Relaxed structures: P-6m2 WC(10-10) on P63/mmc MnAs(10-10)

8 cells of WC(10-10) on 3 of MnAs(10-10), with [1-210] along [0001]; the film is strained by −1.1% and −2.1% in the plane and +1.0% along its normal. The learned potential PET-MAD placed the film on the substrate, for up to three pairs of terminations. DFT then relaxed up to 6 Å on each side of the interface, with the rest of the substrate held and the rest of the film rigid, and the same atoms of each slab alone.

The interface (24 As, 40 C, 24 Mn and 40 W atoms), relaxed in r2SCAN+rVV10:
128
Lattice="0 5.6858 0 -11.208 0 0 0 0 38.4" pbc="T T F"
As -7.472 1.421 7.108
As -3.736 1.421 7.108
As 0 1.421 7.108
Mn -9.34 0 8.187
Mn -5.604 0 8.187
Mn -1.868 0 8.187
Mn -9.34 2.843 8.187
Mn -5.604 2.843 8.187
Mn -1.868 2.843 8.187
As -7.472 4.264 9.265
As -3.736 4.264 9.265
As 0 4.264 9.265
As -9.34 1.421 10.344
As -5.604 1.421 10.344
As -1.868 1.421 10.344
Mn -7.472 0 11.422
Mn -3.736 0 11.422
Mn 0 0 11.422
Mn -7.472 2.843 11.422
Mn -3.736 2.843 11.422
Mn 0 2.843 11.422
As -9.34 4.264 12.501
As -5.604 4.264 12.501
As -1.868 4.264 12.501
As -7.472 1.421 13.579
As -3.736 1.421 13.579
As 0 1.421 13.579
Mn -5.633 2.801 14.616
Mn -5.509 5.636 14.615
Mn -9.431 5.657 14.634
Mn -9.346 2.812 14.66
Mn -1.862 2.778 14.652
Mn -1.897 5.621 14.723
As -7.472 4.379 15.512
As -3.75 4.09 15.683
As -0.026 4.16 15.779
As -9.421 1.289 16.838
As -5.625 1.298 16.762
As -1.957 1.24 16.985
Mn -7.523 2.709 17.192
Mn -3.663 2.795 18.037
Mn -0.224 2.834 18.076
Mn -11.128 0.002 18.19
As -2.171 4.602 18.329
As -9.139 4.028 18.438
As -5.816 3.956 18.387
Mn -7.446 0.319 18.49
Mn -4.376 0.299 18.582
C -5.931 0.458 20.101
C -3.143 3.264 20.134
C -3.175 0.403 20.199
C -0.31 0.432 20.173
C -8.678 0.459 20.188
C -0.328 3.232 20.173
C -8.749 3.307 20.206
C -5.962 3.305 20.19
W -10.141 1.849 20.931
W -1.734 1.844 20.914
W -7.336 1.865 20.933
W -4.533 1.864 20.913
W -1.73 4.69 20.927
W -10.15 4.707 20.954
W -7.339 4.714 20.983
W -4.532 4.691 20.983
C -0.336 1.849 22.607
C -8.74 1.857 22.618
C -5.934 1.855 22.609
C -3.134 1.851 22.607
C -8.741 4.702 22.636
C -5.939 4.701 22.639
C -3.133 4.689 22.625
C -0.332 4.691 22.62
W -10.142 0.433 23.473
W -7.339 0.439 23.479
W -4.537 0.434 23.475
W -1.736 0.431 23.467
W -10.142 3.271 23.473
W -7.339 3.272 23.483
W -4.536 3.268 23.481
W -1.735 3.268 23.468
C -8.74 0.43 25.156
C -5.938 0.43 25.156
C -3.136 0.43 25.156
C -0.334 0.43 25.156
C -8.74 3.273 25.156
C -5.938 3.273 25.156
C -3.136 3.273 25.156
C -0.334 3.273 25.156
W -10.141 1.852 26.011
W -7.339 1.852 26.011
W -4.537 1.852 26.011
W -1.735 1.852 26.011
W -10.141 4.694 26.011
W -7.339 4.694 26.011
W -4.537 4.694 26.011
W -1.735 4.694 26.011
C -8.744 1.851 27.697
C -5.942 1.851 27.697
C -3.14 1.851 27.697
C -0.338 1.851 27.697
C -8.744 4.694 27.697
C -5.942 4.694 27.697
C -3.14 4.694 27.697
C -0.338 4.694 27.697
W -10.143 0.43 28.563
W -7.341 0.43 28.563
W -4.539 0.43 28.563
W -1.737 0.43 28.563
W -10.143 3.273 28.563
W -7.341 3.273 28.563
W -4.539 3.273 28.563
W -1.737 3.273 28.563
C -8.744 0.428 30.267
C -5.942 0.428 30.267
C -3.14 0.428 30.267
C -0.338 0.428 30.267
C -8.744 3.271 30.267
C -5.942 3.271 30.267
C -3.14 3.271 30.267
C -0.338 3.271 30.267
W -10.143 1.85 31.027
W -7.341 1.85 31.027
W -4.539 1.85 31.027
W -1.737 1.85 31.027
W -10.143 4.693 31.027
W -7.341 4.693 31.027
W -4.539 4.693 31.027
W -1.737 4.693 31.027

The strained slab of P-6m2 WC(10-10) alone (40 C and 40 W atoms), relaxed in r2SCAN+rVV10:
80
Lattice="0 5.6858 0 -11.208 0 0 0 0 24" pbc="T T F"
C -8.844 0.006 6.628
C -6.042 0.006 6.628
C -3.24 0.006 6.628
C -0.438 0.006 6.628
C -8.844 2.849 6.628
C -6.042 2.849 6.628
C -3.24 2.849 6.628
C -0.438 2.849 6.628
W -10.245 1.427 7.255
W -7.443 1.427 7.255
W -4.641 1.427 7.255
W -1.839 1.427 7.255
W -10.245 4.27 7.255
W -7.443 4.27 7.255
W -4.641 4.27 7.255
W -1.839 4.27 7.255
C -8.844 1.427 8.974
C -6.042 1.427 8.974
C -3.24 1.427 8.974
C -0.438 1.427 8.974
C -8.844 4.27 8.974
C -6.042 4.27 8.974
C -3.24 4.27 8.974
C -0.438 4.27 8.974
W -10.245 0.006 9.816
W -7.443 0.006 9.816
W -4.641 0.006 9.816
W -1.839 0.006 9.816
W -10.245 2.849 9.816
W -7.443 2.849 9.816
W -4.641 2.849 9.816
W -1.839 2.849 9.816
C -8.844 0.005 11.502
C -6.042 0.005 11.502
C -3.24 0.005 11.502
C -0.438 0.005 11.502
C -8.844 2.848 11.502
C -6.042 2.848 11.502
C -3.24 2.848 11.502
C -0.438 2.848 11.502
W -10.245 1.427 12.357
W -7.443 1.427 12.357
W -4.641 1.427 12.357
W -1.839 1.427 12.357
W -10.245 4.27 12.357
W -7.443 4.27 12.357
W -4.641 4.27 12.357
W -1.839 4.27 12.357
C -8.848 1.426 14.042
C -6.046 1.426 14.042
C -3.244 1.426 14.042
C -0.442 1.426 14.042
C -8.848 4.269 14.042
C -6.046 4.269 14.042
C -3.244 4.269 14.042
C -0.442 4.269 14.042
W -10.246 0.005 14.909
W -7.444 0.005 14.909
W -4.643 0.005 14.909
W -1.841 0.005 14.909
W -10.246 2.848 14.909
W -7.444 2.848 14.909
W -4.643 2.848 14.909
W -1.841 2.848 14.909
C -8.848 0.004 16.613
C -6.046 0.004 16.613
C -3.244 0.004 16.613
C -0.442 0.004 16.613
C -8.848 2.847 16.613
C -6.046 2.847 16.613
C -3.244 2.847 16.613
C -0.442 2.847 16.613
W -10.247 1.426 17.373
W -7.445 1.426 17.373
W -4.643 1.426 17.373
W -1.841 1.426 17.373
W -10.247 4.269 17.373
W -7.445 4.269 17.373
W -4.643 4.269 17.373
W -1.841 4.269 17.373
